Relaxed point defects in BiSbO4 (P-1)

Each is one defect in a periodic cell, named by the atoms that it adds and removes. Nearby atoms may have rearranged, and its site needn't be the most stable one. Unless it was free, the lattice is the bulk crystal's, which may come from another functional.

One interstitial Sb atom (Bi12O48Sb13, charge +5), loosely relaxed in r2SCAN:
73
Lattice="-1.8875 5.4828 7.5721 6.0497 -0.0866 7.558 8.9429 5.6304 -7.5758" pbc="T T T"
O 8.126 5.998 -5.336
O 9.31 7.489 -3.387
O 5.069 2.811 -2.531
Sb 6.632 4.042 -2.255
O 8.24 5.109 -2.26
O 7.083 7.837 -1.619
Sb 8.816 6.827 -1.522
O 10.513 5.788 -1.297
O 2.709 2.908 -1.038
O 9.744 8.475 -1.018
Bi 4.96 6.747 -0.831
Bi 12.475 6.655 -0.759
O 6.167 4.566 -0.394
O 1.181 0.969 0.395
O 8.477 6.37 0.366
Bi 9.819 4.355 0.773
Bi 9.432 9.875 0.868
O 5.118 2.372 1.067
O 11.851 5.355 1.173
Sb 5.975 4.066 1.473
O 4.061 4.902 1.49
Sb 5.599 9.807 1.475
O 7.284 8.764 1.597
O 7.702 3.237 1.759
O 6.426 5.88 2.142
Sb 8.05 6.994 2.236
Sb 0.757 1.507 2.266
O 2.491 2.755 2.304
O 9.658 8.224 2.393
O 2.132 0.191 2.721
O 9.407 5.646 2.722
O 1.863 5.508 2.797
Bi 4.301 1.1 2.922
Bi 11.496 6.962 2.894
Bi 4.034 7.328 2.875
Sb 3.346 4.241 3.226
O 5.053 9.207 3.346
O 5.297 3.608 3.391
O 7.676 7.426 4.144
O 8.064 1.859 4.195
Bi 9.312 4.038 4.537
Bi 8.865 9.55 4.626
O 4.033 5.462 4.655
Bi 0.752 4.059 4.793
O 11.015 10.836 4.774
O 3.351 3.073 4.917
O 11.338 5.325 4.858
O 10.707 8.252 5.172
Sb 12.287 9.458 5.3
Sb 5.127 3.962 5.471
O 6.768 4.982 5.601
O 5.498 7.76 5.926
O 5.834 2.22 5.958
Sb 7.274 6.9 6.022
Sb 7.597 1.32 6.068
O 1.251 5.701 6.267
O 8.953 5.789 6.345
O 8.254 8.483 6.487
Bi 3.271 6.713 6.728
O 11.94 10.194 7.133
O 4.586 4.572 7.239
Bi 7.979 4.336 7.929
O 6.921 6.457 7.984
O 10.548 8.198 8.515
O 3.284 2.436 8.616
O 2.583 5.057 8.947
Sb 4.276 4.008 9.138
O 6.054 3.144 9.223
O 4.979 5.714 9.912
Sb 6.527 6.925 9.872
O 8.116 8.147 10.044
O 3.846 3.401 11.01
O 4.954 5.016 12.962

One interstitial Sb atom (Bi12O48Sb13, charge +3), loosely relaxed in r2SCAN:
73
Lattice="-1.8875 5.4828 7.5721 6.0497 -0.0866 7.558 8.9429 5.6304 -7.5758" pbc="T T T"
O 8.116 5.995 -5.456
O 9.409 7.414 -3.489
O 5.073 2.813 -2.537
Sb 6.642 4.045 -2.255
O 8.246 5.139 -2.193
O 7.096 7.846 -1.759
Sb 8.868 6.911 -1.591
O 10.563 5.912 -1.3
O 2.804 2.896 -0.991
Bi 5.004 6.774 -0.856
Bi 12.586 6.713 -0.83
O 6.053 4.57 -0.391
O 1.28 0.812 0.323
O 8.498 6.518 0.333
Bi 9.786 4.418 0.751
Bi 9.487 9.802 0.773
O 4.485 8.185 1
O 5.152 2.353 1.074
O 11.795 5.264 1.287
Sb 5.854 4.102 1.511
Sb 5.549 9.75 1.499
O 3.964 4.884 1.631
O 7.275 8.77 1.596
O 7.635 3.337 1.719
O 2.538 2.536 2.125
O 6.385 5.92 2.123
Sb 0.828 1.405 2.176
Sb 8.026 7.025 2.23
O 9.658 8.226 2.395
O 2.124 0.015 2.65
O 9.371 5.672 2.712
Bi 4.324 1.102 2.791
Bi 11.483 6.955 2.873
Bi 3.89 7.261 2.895
O 5.24 3.57 3.435
O 5.098 9.129 3.373
Sb 3.174 4.093 3.522
O 7.699 7.456 4.15
O 7.922 2.045 4.163
Bi 0.433 4.134 4.408
Bi 9.309 4.069 4.57
Bi 8.887 9.613 4.599
O 11.382 5.343 4.814
O 4.151 5.46 4.808
O 10.946 10.829 4.785
O 10.712 8.239 5.082
O 3.656 2.845 5.259
Sb 12.255 9.486 5.289
Sb 5.263 3.982 5.521
O 6.89 5.029 5.509
O 1.27 5.695 5.929
Sb 7.669 1.335 6.032
Sb 7.321 6.94 6.035
O 5.531 7.813 5.966
O 6.03 2.363 6.245
O 0.73 3.009 6.304
O 9.02 5.828 6.394
O 8.323 8.518 6.489
Bi 3.253 6.666 6.644
O 11.891 10.035 7.146
O 4.777 4.674 7.293
O 6.934 6.543 7.943
Bi 8.047 4.359 8.035
O 3.244 2.49 8.564
O 2.603 5.08 8.8
Sb 4.3 4.032 9.087
O 6.068 3.105 9.258
Sb 6.462 7.047 9.826
O 4.945 5.75 9.91
O 8.071 8.306 10.042
O 7.742 5.652 10.27
O 3.89 3.464 10.987
O 4.768 5.208 12.907

One interstitial Sb atom (Bi12O48Sb13, charge +4, atomic moments summing to 0.9 μB), loosely relaxed in r2SCAN:
73
Lattice="-1.8875 5.4828 7.5721 6.0497 -0.0866 7.558 8.9429 5.6304 -7.5758" pbc="T T T"
O 8.12 6.007 -5.426
O 9.364 7.428 -3.453
O 5.073 2.814 -2.552
Sb 6.637 4.045 -2.255
O 8.244 5.122 -2.205
O 7.077 7.841 -1.704
Sb 8.84 6.881 -1.565
O 10.539 5.872 -1.3
O 9.674 8.592 -1.197
O 2.789 2.904 -1.015
Bi 4.988 6.766 -0.851
Bi 12.531 6.718 -0.829
O 6.074 4.564 -0.396
O 8.486 6.466 0.343
O 1.287 0.896 0.357
Bi 9.795 4.402 0.741
Bi 9.482 9.839 0.801
O 5.129 2.359 1.073
O 11.814 5.309 1.238
Sb 5.899 4.086 1.498
Sb 5.57 9.784 1.478
O 3.992 4.884 1.587
O 7.283 8.783 1.586
O 7.664 3.293 1.713
O 6.402 5.908 2.122
Sb 0.803 1.445 2.211
O 2.523 2.639 2.244
Sb 8.032 7.023 2.224
O 9.657 8.234 2.387
O 2.141 0.093 2.674
O 1.788 5.659 2.734
O 9.39 5.673 2.708
Bi 4.339 1.115 2.854
Bi 11.486 6.953 2.869
Bi 3.965 7.301 2.88
O 5.259 3.597 3.415
Sb 3.224 4.176 3.385
O 5.087 9.169 3.358
O 7.686 7.449 4.139
O 7.976 1.984 4.161
Bi 0.506 4.101 4.52
Bi 9.312 4.065 4.535
Bi 8.877 9.588 4.596
O 4.084 5.455 4.745
O 11.364 5.337 4.82
O 10.966 10.834 4.772
O 3.548 2.915 5.128
O 10.703 8.245 5.108
Sb 12.255 9.474 5.292
Sb 5.209 3.973 5.498
O 6.839 5.016 5.54
O 5.513 7.789 5.944
Sb 7.651 1.343 6.04
O 1.259 5.692 6.027
Sb 7.298 6.93 6.021
O 5.952 2.302 6.13
O 8.991 5.813 6.368
O 8.297 8.505 6.481
Bi 3.242 6.696 6.674
O 11.904 10.123 7.131
O 4.71 4.643 7.268
Bi 8.031 4.365 7.963
O 6.938 6.505 7.954
O 10.549 8.147 8.53
O 3.26 2.481 8.578
O 2.61 5.078 8.868
Sb 4.305 4.025 9.104
O 6.075 3.119 9.24
Sb 6.505 7.002 9.839
O 4.984 5.731 9.916
O 8.097 8.254 10.035
O 3.922 3.449 11.01
O 4.837 5.138 12.931

O in place of one Bi atom (Bi11O49Sb12, charge +1, atomic moments summing to 1.8 μB), loosely relaxed in r2SCAN:
72
Lattice="-1.8875 5.4828 7.5721 6.0497 -0.0866 7.558 8.9429 5.6304 -7.5758" pbc="T T T"
O 7.978 5.979 -5.386
O 9.269 7.497 -3.487
O 4.976 2.829 -2.343
Sb 6.632 4.03 -2.246
O 8.248 5.136 -2.197
Sb 8.935 6.91 -1.678
O 7.263 7.96 -1.606
O 10.603 5.856 -1.379
Bi 4.971 6.748 -0.816
Bi 12.628 6.566 -0.713
O 6.199 4.606 -0.363
O 0.929 0.901 0.319
O 8.704 6.685 0.303
Bi 9.709 4.376 0.76
O 4.879 2.499 0.997
O 4.493 8.079 1.061
O 11.74 5.202 1.23
O 4.104 5.175 1.33
Sb 5.828 4.156 1.529
O 7.253 8.808 1.636
Sb 5.482 9.677 1.559
O 7.551 3.212 1.665
O 6.485 5.936 2.122
Sb 0.651 1.497 2.225
O 2.332 2.604 2.203
Sb 8.076 7.094 2.214
O 9.672 8.323 2.416
O 1.997 0.083 2.606
O 1.748 5.679 2.712
O 9.353 5.686 2.696
Bi 4.118 1.398 2.855
Bi 3.775 6.969 2.89
Bi 11.487 7.023 2.879
O 5.281 3.563 3.379
O 5.01 9.045 3.412
O 8.054 1.967 4.194
O 7.743 7.498 4.152
Bi 9.001 9.543 4.613
Bi 9.222 4.107 4.67
O 11.386 5.334 4.828
O 11.092 10.886 4.805
O 3.915 5.561 4.857
O 10.85 8.266 5.096
O 3.315 2.791 5.23
Sb 5.077 4.069 5.294
O 6.728 5.102 5.327
Sb 12.44 9.528 5.268
O 2.048 3.493 5.358
O 5.728 2.286 5.847
Sb 7.514 1.344 6.018
Sb 7.31 6.883 6.022
O 5.553 7.818 5.989
O 9.01 5.819 6.249
O 1.333 2.887 6.391
O 1.249 5.957 6.501
O 8.345 8.454 6.524
O 8.418 3.027 6.576
Bi 3.276 6.632 6.71
O 4.541 4.607 7.178
O 11.857 9.985 7.168
O 6.906 6.376 7.924
Bi 0.469 4.397 8.309
Bi 8.104 4.281 8.481
O 3.246 2.487 8.585
O 2.51 5.16 8.892
O 5.981 3.173 9.106
Sb 4.216 4.093 9.1
O 4.834 5.858 9.786
Sb 6.451 6.965 9.845
O 8.051 8.205 9.945
O 3.79 3.439 10.936
O 5.013 5.088 12.945

O in place of one Bi atom (Bi11O49Sb12, charge +3), loosely relaxed in r2SCAN:
72
Lattice="-1.8875 5.4828 7.5721 6.0497 -0.0866 7.558 8.9429 5.6304 -7.5758" pbc="T T T"
O 7.997 5.979 -5.342
O 9.272 7.54 -3.496
O 8.262 5.126 -2.261
O 4.99 2.807 -2.245
Sb 6.665 3.998 -2.233
Sb 8.956 6.908 -1.685
O 7.267 7.952 -1.589
O 10.603 5.798 -1.386
Bi 5.023 6.769 -0.854
Bi 12.61 6.586 -0.75
O 6.307 4.607 -0.363
O 0.9 0.908 0.341
O 8.704 6.615 0.308
Bi 9.727 4.371 0.766
O 5.005 2.346 0.873
O 4.501 8.112 1.006
O 4.054 5.065 1.188
O 11.749 5.229 1.258
Sb 5.854 4.091 1.476
Sb 5.496 9.704 1.548
O 7.256 8.801 1.62
O 7.586 3.153 1.686
O 2.359 2.624 2.144
O 6.414 5.919 2.075
Sb 0.662 1.507 2.233
Sb 8.046 7.06 2.201
O 9.671 8.275 2.377
O 2.034 0.117 2.626
O 1.736 5.554 2.733
O 9.29 5.631 2.737
Bi 3.878 6.971 2.808
Bi 4.113 1.303 2.88
Bi 11.538 7.052 2.866
O 5.225 3.561 3.308
O 5 8.98 3.41
O 7.68 7.501 4.128
O 8.113 1.971 4.281
Bi 9.267 4.196 4.648
Bi 8.968 9.505 4.627
O 11.388 5.275 4.817
O 3.866 5.612 4.867
O 10.871 8.304 5.124
O 3.315 2.822 5.207
Sb 5.03 4.074 5.239
O 6.695 5.087 5.244
Sb 12.488 9.558 5.284
O 2.033 3.505 5.381
O 5.72 2.327 5.858
Sb 7.301 6.825 5.994
Sb 7.503 1.403 6.083
O 5.507 7.721 6.077
O 9.037 5.857 6.151
O 1.352 2.85 6.43
O 8.254 8.436 6.512
O 1.301 6.072 6.608
O 8.313 3.179 6.723
Bi 3.312 6.632 6.666
O 4.501 4.773 7.183
O 11.857 10.03 7.162
O 7.007 6.166 7.931
Bi 0.465 4.35 8.33
Bi 8.072 4.27 8.546
O 3.35 2.492 8.601
O 2.521 5.133 8.92
O 6.045 3.25 9.043
Sb 4.242 4.131 9.123
O 4.845 5.875 9.857
Sb 6.482 6.926 9.934
O 8.09 8.114 9.954
O 3.845 3.441 10.952
O 2.213 5.298 12.342
O 5.076 5.111 13.016

O in place of one Bi atom (Bi11O49Sb12, charge -1), loosely relaxed in r2SCAN:
72
Lattice="-1.8875 5.4828 7.5721 6.0497 -0.0866 7.558 8.9429 5.6304 -7.5758" pbc="T T T"
O 7.982 5.983 -5.403
O 9.236 7.497 -3.486
O 4.983 2.851 -2.377
Sb 6.626 4.045 -2.256
O 8.246 5.155 -2.189
Sb 8.95 6.93 -1.668
O 7.258 7.961 -1.594
O 10.605 5.84 -1.375
Bi 4.954 6.733 -0.785
Bi 12.623 6.598 -0.73
O 6.222 4.611 -0.362
O 0.942 0.909 0.322
O 8.703 6.698 0.31
Bi 9.709 4.373 0.768
O 4.861 2.55 1.041
O 4.48 8.1 1.046
O 11.736 5.213 1.231
O 4.138 5.221 1.309
Sb 5.816 4.168 1.538
O 7.245 8.802 1.642
Sb 5.477 9.683 1.552
O 7.55 3.24 1.669
O 6.513 5.939 2.126
Sb 0.662 1.494 2.231
O 2.335 2.59 2.206
Sb 8.091 7.103 2.217
O 9.681 8.332 2.421
O 1.978 0.065 2.623
O 1.754 5.739 2.71
O 9.378 5.702 2.68
Bi 4.132 1.457 2.834
Bi 3.762 6.946 2.921
Bi 11.472 7.007 2.881
O 5.317 3.555 3.399
O 5.025 9.099 3.402
O 7.757 7.489 4.15
O 8.03 1.957 4.164
Bi 9.01 9.561 4.611
Bi 9.208 4.042 4.678
O 11.389 5.359 4.841
O 3.92 5.503 4.835
O 11.055 10.861 4.825
O 10.835 8.252 5.119
O 3.337 2.749 5.212
Sb 5.063 4.045 5.309
Sb 12.416 9.517 5.279
O 2.062 3.484 5.38
O 6.715 5.106 5.358
O 5.743 2.256 5.84
O 5.565 7.839 5.93
Sb 7.537 1.319 6.006
Sb 7.307 6.893 6.021
O 9.005 5.831 6.256
O 1.337 2.853 6.427
O 8.446 2.972 6.508
O 1.224 5.886 6.484
O 8.34 8.472 6.514
Bi 3.273 6.595 6.708
O 4.572 4.529 7.197
O 11.876 9.993 7.176
O 6.879 6.465 7.915
Bi 0.482 4.417 8.28
Bi 8.112 4.291 8.445
O 3.24 2.465 8.599
O 2.506 5.139 8.9
Sb 4.212 4.079 9.104
O 5.957 3.145 9.15
O 4.849 5.843 9.772
Sb 6.455 6.984 9.825
O 8.045 8.253 9.962
O 3.759 3.437 10.945
O 4.974 5.088 12.921

O in place of one Bi atom (Bi11O49Sb12, charge -3), loosely relaxed in r2SCAN:
72
Lattice="-1.8875 5.4828 7.5721 6.0497 -0.0866 7.558 8.9429 5.6304 -7.5758" pbc="T T T"
O 8.069 5.998 -5.396
O 10.954 5.692 -4.886
O 9.296 7.518 -3.423
O 5.012 2.802 -2.429
Sb 6.614 4.044 -2.258
O 8.212 5.191 -2.153
Sb 8.887 6.978 -1.555
O 7.156 7.936 -1.648
O 10.561 5.875 -1.321
Bi 12.56 6.733 -0.801
Bi 4.874 6.68 -0.739
O 6.153 4.558 -0.334
O 1.189 0.909 0.353
O 8.517 6.573 0.36
O 3.519 5.489 0.594
Bi 9.725 4.382 0.811
O 4.536 8.135 1.049
O 4.982 2.421 1.071
O 12.09 8.117 1.054
O 11.751 5.234 1.313
Sb 5.884 4.064 1.577
O 7.26 8.804 1.604
Sb 5.505 9.731 1.551
O 7.634 3.218 1.657
O 4.094 4.9 1.825
O 6.477 5.896 2.142
Sb 0.749 1.513 2.218
Sb 8.029 7.088 2.253
O 9.645 8.308 2.441
O 2.323 2.667 2.543
O 9.362 5.73 2.721
Bi 4.11 1.441 2.914
O 1.791 5.787 2.921
Bi 3.75 6.952 2.907
Bi 11.436 7.005 2.94
O 5.464 3.434 3.447
O 5.062 9.134 3.404
O 7.964 1.949 4.118
O 7.611 7.579 4.133
Bi 1.681 3.99 4.448
Bi 8.936 9.574 4.65
Bi 9.163 3.999 4.754
O 3.755 5.29 4.813
O 11.374 5.33 4.847
O 11.056 10.928 4.856
O 3.465 2.714 5.138
O 10.763 8.335 5.139
Sb 5.075 3.932 5.326
O 6.626 5.128 5.3
Sb 12.376 9.545 5.31
O 9.009 6.002 5.878
O 5.518 7.812 5.906
Sb 7.612 1.325 6.009
O 5.829 2.213 5.968
Sb 7.27 6.865 6.045
O 1.333 5.778 6.246
O 0.998 2.905 6.48
O 8.569 2.91 6.519
O 8.242 8.496 6.536
Bi 3.338 6.616 6.75
O 4.542 4.463 7.183
O 11.909 10.091 7.192
O 6.754 6.45 7.881
Bi 0.547 4.303 8.308
O 2.552 5.145 8.844
Sb 4.233 4.048 9.111
O 5.904 3.07 9.229
O 4.918 5.757 9.822
Sb 6.516 6.9 9.783
O 8.086 8.2 9.883
O 3.706 3.477 10.968
O 5.029 5.046 12.934

O in place of one Bi atom (Bi11O49Sb12, charge -5), loosely relaxed in r2SCAN:
72
Lattice="-1.8875 5.4828 7.5721 6.0497 -0.0866 7.558 8.9429 5.6304 -7.5758" pbc="T T T"
O 8.028 5.926 -5.261
O 10.923 5.589 -4.849
O 9.363 7.494 -3.411
O 5.043 2.796 -2.393
Sb 6.642 4.043 -2.248
O 8.201 5.211 -2.201
Sb 8.956 6.961 -1.575
O 7.266 8.003 -1.531
O 10.545 5.737 -1.405
O 2.625 2.946 -0.874
Bi 4.933 6.74 -0.762
O 10.239 8.227 -0.848
O 6.091 4.616 -0.412
O 8.472 6.46 0.342
O 0.975 0.781 0.385
Bi 9.752 4.322 0.861
O 5.097 2.52 1.085
O 12.179 7.984 1.117
O 4.076 5.206 1.32
O 11.747 5.242 1.404
Sb 5.819 4.272 1.536
Sb 5.476 9.733 1.52
O 7.209 8.774 1.587
O 7.668 3.839 1.719
O 2.425 2.391 2.054
O 6.303 6.143 2.13
Sb 8.03 7.069 2.211
Sb 0.72 1.384 2.297
O 9.642 8.265 2.371
O 9.353 5.715 2.741
Bi 4.208 1.451 2.898
O 1.823 6.07 3.022
Bi 11.421 6.915 2.963
Bi 3.867 7.043 2.978
O 1.764 4.608 3.112
O 5.439 3.575 3.375
O 5.095 9.089 3.411
O 12.695 8.945 3.464
O 7.696 7.461 4.139
O 7.97 2.018 4.365
Bi 8.993 9.569 4.616
Bi 9.205 3.933 4.704
O 11.408 5.343 4.824
O 11.028 10.849 4.77
O 3.565 2.711 4.94
O 4.042 5.549 4.873
O 10.815 8.264 5.199
Sb 5.06 3.963 5.284
Sb 12.389 9.549 5.331
O 6.749 5.021 5.368
Sb 7.322 6.838 6.019
O 5.587 7.858 5.973
Sb 7.575 1.3 6.142
O 5.87 2.316 6.06
O 9.064 5.851 6.2
O 1.266 5.77 6.452
O 8.293 8.448 6.498
Bi 3.404 1.328 6.63
Bi 3.3 6.526 6.749
O 4.475 4.392 7.194
O 11.83 10.078 7.18
O 6.926 6.375 7.857
Bi 0.55 4.251 8.192
Bi 8.061 4.224 8.509
O 10.448 8.102 8.564
O 2.48 5.018 8.883
O 5.947 2.959 9.136
Sb 4.201 3.94 9.161
O 4.819 5.567 9.889
Sb 6.239 7.113 9.851
O 8.123 8.367 10.136
O 4.951 5.112 12.952

O in place of one Bi atom (Bi11O49Sb12, charge +2, atomic moments summing to 0.9 μB), loosely relaxed in r2SCAN:
72
Lattice="-1.8875 5.4828 7.5721 6.0497 -0.0866 7.558 8.9429 5.6304 -7.5758" pbc="T T T"
O 7.993 5.972 -5.335
O 9.284 7.528 -3.492
O 4.999 2.826 -2.308
Sb 6.657 4.01 -2.236
O 8.256 5.136 -2.238
Sb 8.958 6.91 -1.683
O 7.272 7.954 -1.598
O 10.605 5.8 -1.386
Bi 12.617 6.582 -0.758
Bi 5.013 6.769 -0.837
O 6.256 4.605 -0.36
O 0.873 0.915 0.338
O 8.699 6.616 0.303
Bi 9.729 4.363 0.755
O 4.912 2.453 0.961
O 4.494 8.105 1.028
O 4.043 5.119 1.241
O 11.747 5.218 1.251
Sb 5.835 4.114 1.502
Sb 5.497 9.696 1.547
O 7.257 8.795 1.616
O 7.571 3.16 1.662
O 6.429 5.927 2.088
Sb 0.658 1.502 2.233
O 2.354 2.63 2.161
Sb 8.063 7.066 2.197
O 9.68 8.281 2.369
O 2.029 0.117 2.607
O 1.72 5.573 2.734
O 9.307 5.633 2.72
Bi 4.133 1.35 2.862
Bi 3.852 6.988 2.865
Bi 11.529 7.036 2.863
O 5.264 3.559 3.345
O 5.015 9.01 3.407
O 7.719 7.495 4.124
O 8.101 1.968 4.264
Bi 8.991 9.518 4.613
Bi 9.275 4.175 4.656
O 11.393 5.306 4.821
O 3.895 5.569 4.849
O 10.869 8.286 5.111
O 3.316 2.799 5.209
Sb 5.046 4.066 5.271
O 6.716 5.089 5.269
Sb 12.475 9.544 5.271
O 2.045 3.502 5.394
O 5.723 2.293 5.836
Sb 7.316 6.839 5.988
O 5.56 7.774 6.034
Sb 7.495 1.382 6.071
O 9.043 5.844 6.181
O 1.355 2.842 6.436
O 8.307 8.432 6.507
O 1.243 6.048 6.587
O 8.316 3.164 6.719
Bi 3.299 6.626 6.697
O 4.56 4.642 7.182
O 11.858 10.014 7.16
O 7.004 6.198 7.93
Bi 0.472 4.38 8.303
Bi 8.081 4.277 8.547
O 3.347 2.463 8.602
O 2.523 5.127 8.908
O 6.05 3.242 9.082
Sb 4.239 4.111 9.099
O 4.833 5.875 9.82
Sb 6.465 6.939 9.913
O 8.069 8.134 9.953
O 3.839 3.434 10.939
O 2.19 5.272 12.348
O 5.047 5.102 12.989

O in place of one Bi atom (Bi11O49Sb12, charge +4, atomic moments summing to 0.9 μB), loosely relaxed in r2SCAN:
72
Lattice="-1.8875 5.4828 7.5721 6.0497 -0.0866 7.558 8.9429 5.6304 -7.5758" pbc="T T T"
O 7.987 5.989 -5.329
O 9.309 7.553 -3.474
O 8.261 5.095 -2.276
O 4.983 2.797 -2.248
Sb 6.652 3.984 -2.239
Sb 8.914 6.864 -1.694
O 7.276 7.962 -1.588
O 10.605 5.839 -1.422
Bi 5.023 6.768 -0.855
Bi 12.622 6.555 -0.726
O 6.309 4.602 -0.37
O 0.905 0.901 0.345
O 8.717 6.623 0.299
Bi 9.719 4.348 0.789
O 5.005 2.341 0.861
O 4.499 8.118 0.997
O 4.051 5.055 1.188
O 11.751 5.235 1.246
Sb 5.856 4.09 1.469
O 7.26 8.809 1.608
Sb 5.495 9.705 1.555
O 7.586 3.149 1.685
O 6.412 5.92 2.07
Sb 0.654 1.51 2.239
O 2.358 2.616 2.15
Sb 8.04 7.063 2.198
O 9.66 8.286 2.387
O 2.015 0.102 2.625
O 1.725 5.541 2.745
O 9.289 5.639 2.738
Bi 3.878 6.965 2.794
Bi 4.129 1.296 2.861
Bi 11.528 7.043 2.865
O 5.231 3.549 3.309
O 4.998 8.969 3.406
O 7.679 7.52 4.129
O 8.1 1.978 4.287
Bi 9.26 4.203 4.649
Bi 8.969 9.486 4.624
O 11.392 5.276 4.809
O 3.867 5.59 4.857
O 10.88 8.319 5.133
O 3.288 2.833 5.225
Sb 5.077 4.095 5.23
O 6.73 5.097 5.225
Sb 12.498 9.568 5.275
O 2.039 3.511 5.404
O 5.699 2.338 5.876
Sb 7.308 6.831 6.002
Sb 7.506 1.405 6.088
O 9.048 5.872 6.137
O 5.495 7.7 6.076
O 1.354 2.863 6.41
O 8.248 8.448 6.516
O 1.315 6.069 6.614
O 8.299 3.185 6.731
Bi 3.324 6.636 6.654
O 4.5 4.778 7.177
O 11.869 10.053 7.167
O 7.017 6.151 7.931
Bi 0.446 4.361 8.363
O 3.336 2.495 8.578
Bi 8.07 4.266 8.556
O 2.512 5.12 8.937
O 6.044 3.248 9.046
Sb 4.242 4.129 9.121
O 4.833 5.877 9.852
Sb 6.475 6.918 9.944
O 8.083 8.106 9.955
O 3.845 3.437 10.948
O 2.238 5.333 12.354
O 5.091 5.111 13.015

O in place of one Bi atom (Bi11O49Sb12, charge -2, atomic moments summing to 0.9 μB), loosely relaxed in r2SCAN:
72
Lattice="-1.8875 5.4828 7.5721 6.0497 -0.0866 7.558 8.9429 5.6304 -7.5758" pbc="T T T"
O 8.061 5.981 -5.404
O 10.947 5.696 -4.88
O 9.279 7.517 -3.422
O 5.021 2.812 -2.46
Sb 6.628 4.054 -2.239
O 8.238 5.172 -2.15
Sb 8.88 6.971 -1.554
O 7.117 7.901 -1.648
O 10.564 5.885 -1.323
Bi 12.574 6.73 -0.808
O 6.146 4.559 -0.326
O 1.181 0.901 0.355
O 8.493 6.546 0.359
O 3.531 5.371 0.608
Bi 9.728 4.373 0.798
O 12.096 8.126 1.03
O 4.944 2.459 1.079
O 4.538 8.101 1.059
O 11.751 5.217 1.286
Sb 5.501 9.713 1.541
O 7.666 3.184 1.638
Sb 5.941 4.037 1.574
O 7.253 8.785 1.602
O 4.08 4.932 1.768
Sb 0.731 1.506 2.221
O 6.471 5.85 2.176
Sb 8.024 7.07 2.254
O 9.644 8.293 2.43
O 2.315 2.661 2.554
O 9.354 5.712 2.717
Bi 4.102 1.44 2.925
O 1.831 5.799 2.942
Bi 11.446 7.004 2.885
Bi 3.753 7.069 3.048
O 5.441 3.466 3.431
O 5.046 9.157 3.412
O 7.966 1.96 4.125
O 7.597 7.571 4.125
Bi 1.66 3.985 4.448
Bi 8.913 9.593 4.64
Bi 9.123 4.001 4.746
O 3.756 5.315 4.824
O 11.414 5.371 4.872
O 11.043 10.91 4.85
O 3.459 2.733 5.143
O 10.763 8.325 5.144
Sb 5.072 3.949 5.327
O 6.643 5.115 5.314
Sb 12.383 9.547 5.298
O 9.003 5.974 5.918
O 5.518 7.813 5.929
Sb 7.605 1.334 6.019
O 5.823 2.222 5.96
Sb 7.272 6.867 6.041
O 1.324 5.789 6.242
O 0.952 2.916 6.477
O 8.568 2.917 6.529
O 8.261 8.491 6.525
Bi 10.944 6.672 6.7
Bi 3.314 6.601 6.777
O 4.557 4.501 7.184
O 11.916 10.073 7.18
O 6.854 6.446 7.902
Bi 0.54 4.299 8.311
O 2.555 5.155 8.833
Sb 4.237 4.055 9.104
O 5.897 3.063 9.22
O 4.928 5.766 9.802
Sb 6.538 6.886 9.792
O 8.1 8.217 9.93
O 3.703 3.474 10.96
O 5.023 5.058 12.917

O in place of one Sb atom (Bi12O49Sb11, charge +1), loosely relaxed in r2SCAN:
72
Lattice="-1.8875 5.4828 7.5721 6.0497 -0.0866 7.558 8.9429 5.6304 -7.5758" pbc="T T T"
O 8.107 5.957 -5.314
O 9.426 6.405 -5.051
O 10.34 5.43 -4.895
O 9.581 7.517 -3.097
O 5.056 2.838 -2.449
Sb 6.683 4.035 -2.289
O 8.285 5.166 -2.19
O 7.123 7.88 -1.669
Sb 8.87 6.938 -1.424
O 10.59 5.877 -1.087
Bi 4.986 6.746 -0.853
O 9.752 8.675 -0.862
O 6.164 4.609 -0.416
O 1.202 0.65 0.14
O 8.434 6.416 0.415
Bi 9.831 4.401 0.852
O 4.834 2.575 1.002
O 4.039 5.195 1.275
O 11.889 5.26 1.407
Sb 5.819 4.176 1.479
O 7.244 8.7 1.459
Sb 5.507 9.614 1.503
O 7.592 3.258 1.556
O 6.388 5.938 2.211
Sb 8.032 7.065 2.276
O 9.638 8.325 2.336
O 2.528 2.963 2.559
O 1.695 5.655 2.71
O 9.34 5.691 2.78
Bi 4.239 1.601 2.866
Bi 3.823 6.96 2.887
Bi 11.508 7.131 2.883
O 5.421 3.487 3.368
O 5.153 8.999 3.383
O 8.044 2.006 4.154
O 7.727 7.575 4.164
Bi 1.571 3.853 4.499
Bi 9.295 4.118 4.668
O 11.428 5.338 4.77
O 3.876 5.42 4.764
Bi 8.936 9.63 4.822
O 11.057 10.926 4.83
O 10.781 8.321 5.123
O 3.456 2.796 5.211
Sb 5.086 3.993 5.297
O 6.721 5.083 5.305
Sb 12.405 9.552 5.267
Sb 7.61 1.262 5.946
O 5.865 2.258 5.928
Sb 7.309 6.845 6.008
O 5.565 7.789 5.969
O 1.405 5.864 6.068
O 9.031 5.859 6.15
O 8.259 8.468 6.567
O 8.501 2.973 6.677
Bi 3.371 6.64 6.664
Bi 3.755 1.114 6.784
O 4.592 4.6 7.15
O 11.909 10.049 7.165
O 6.995 6.283 7.924
Bi 0.462 4.388 8.314
Bi 8.027 4.153 8.537
O 10.463 8.029 8.546
O 3.345 2.525 8.592
O 2.454 5.175 8.851
Sb 4.259 4.182 9.071
O 6.1 3.542 9.244
O 4.735 6.034 9.715
Sb 6.441 7.007 9.805
O 8.059 8.174 9.977
O 3.751 3.495 10.912
O 5.041 5.045 12.702
